Relaxed structures: P42/mnm IrO2(110) on Fm-3m Au(100)

2 cells of IrO2(110) on 5 of Au(100), with [1-10] along [01-3]; the film is strained by +2.9% and +2.8% in the plane and −1.1% along its normal. The learned potential PET-MAD placed the film on the substrate, for up to three pairs of terminations. DFT then relaxed up to 6 Å on each side of the interface, with the rest of the substrate held and the rest of the film rigid, and the same atoms of each slab alone.

The interface (30 Au, 16 Ir and 32 O atoms), relaxed in r2SCAN+rVV10:
78
Lattice="2.9074 5.8147 0 -5.8147 2.9074 0 0 0 38.4" pbc="T T F"
Au -1.451 1.448 7.332
Au -4.358 4.355 7.332
Au -1.451 4.355 7.332
Au 1.456 4.355 7.332
Au -1.451 7.262 7.332
Au -2.906 2.9 9.369
Au 0.001 2.9 9.369
Au -2.906 5.807 9.369
Au 0.001 5.807 9.369
Au -2.906 8.715 9.369
Au -1.447 1.457 11.437
Au -4.354 4.364 11.437
Au -1.447 4.364 11.437
Au 1.46 4.364 11.437
Au -1.447 7.271 11.437
Au -5.784 2.906 13.479
Au -2.881 2.926 13.502
Au 0.03 2.905 13.494
Au -2.889 5.824 13.483
Au 0.007 5.842 13.471
Au -1.442 1.427 15.534
Au 1.484 4.366 15.482
Au -1.418 4.463 15.506
Au -4.343 4.342 15.573
Au -1.385 7.266 15.626
Au -2.739 3.051 17.441
Au 0.061 2.967 17.502
Au 2.722 5.687 17.481
Au -3.058 5.846 17.822
Au -0.274 5.678 17.88
O -2.334 1.859 19.287
O -5.145 3.459 19.32
O 0.111 3.033 20.373
O -2.776 4.466 20.436
Ir -0.767 4.873 20.433
O 1.247 5.244 20.44
Ir -3.676 6.308 20.433
Ir -0.794 1.236 20.489
Ir -3.708 2.679 20.505
O -1.687 6.713 20.492
O -2.246 1.966 21.667
O -5.149 3.449 21.675
O -0.809 4.83 22.403
O -3.706 6.325 22.404
Ir -2.247 1.972 23.593
O -0.241 2.349 23.595
Ir -5.155 3.428 23.597
O -3.149 3.803 23.595
Ir 0.662 4.15 23.581
Ir -2.245 5.604 23.58
O 1.561 5.954 23.589
O -1.346 7.408 23.587
O -0.789 4.882 24.764
O -3.697 6.336 24.764
O -2.243 1.979 25.528
O -5.15 3.433 25.528
Ir -0.788 1.253 26.72
Ir -3.695 2.707 26.72
O 0.112 3.053 26.731
O -2.796 4.507 26.731
Ir -0.788 4.888 26.721
O 1.22 5.269 26.719
Ir -3.695 6.342 26.721
O -1.688 6.722 26.719
O -2.246 1.97 27.892
O -5.153 3.424 27.892
O -0.782 4.904 28.658
O -3.69 6.358 28.658
Ir -2.233 2.002 29.799
Ir -5.14 3.455 29.799
O -0.227 2.374 29.924
O -3.134 3.828 29.924
Ir 0.676 4.183 29.888
Ir -2.231 5.636 29.888
O 1.58 5.99 29.926
O -1.328 7.443 29.926
O -0.778 4.909 31.002
O -3.685 6.363 31.002

The strained slab of P42/mnm IrO2(110) alone (16 Ir and 32 O atoms), relaxed in r2SCAN+rVV10:
48
Lattice="2.9074 5.8147 0 -5.8147 2.9074 0 0 0 25.6" pbc="T T F"
O -2.218 1.976 6.962
O -5.125 3.43 6.963
Ir -0.765 1.248 8.097
Ir -3.672 2.702 8.097
O 0.137 3.052 8.079
O -2.771 4.506 8.079
O 1.24 5.259 8.079
O -1.667 6.713 8.079
Ir -0.765 4.883 8.177
Ir -3.673 6.336 8.177
O -2.22 1.973 9.297
O -5.128 3.426 9.297
O -0.768 4.878 10.073
O -3.675 6.331 10.073
Ir -2.222 1.97 11.231
O -0.216 2.346 11.234
Ir -5.13 3.423 11.231
O -3.124 3.8 11.234
Ir 0.685 4.149 11.242
Ir -2.222 5.603 11.242
O 1.587 5.953 11.233
O -1.321 7.406 11.233
O -0.77 4.873 12.418
O -3.677 6.327 12.418
O -2.223 1.97 13.182
O -5.131 3.424 13.182
Ir -0.768 1.244 14.374
Ir -3.675 2.698 14.374
O 0.132 3.045 14.385
O -2.776 4.498 14.385
Ir -0.768 4.88 14.375
O 1.239 5.26 14.373
Ir -3.675 6.333 14.375
O -1.668 6.714 14.373
O -2.226 1.961 15.546
O -5.134 3.415 15.546
O -0.763 4.896 16.312
O -3.67 6.349 16.312
Ir -2.213 1.993 17.453
Ir -5.12 3.446 17.453
Ir 0.696 4.174 17.543
Ir -2.211 5.628 17.543
O -0.207 2.366 17.578
O -3.115 3.82 17.578
O 1.599 5.981 17.58
O -1.308 7.435 17.58
O -0.758 4.9 18.656
O -3.665 6.354 18.656
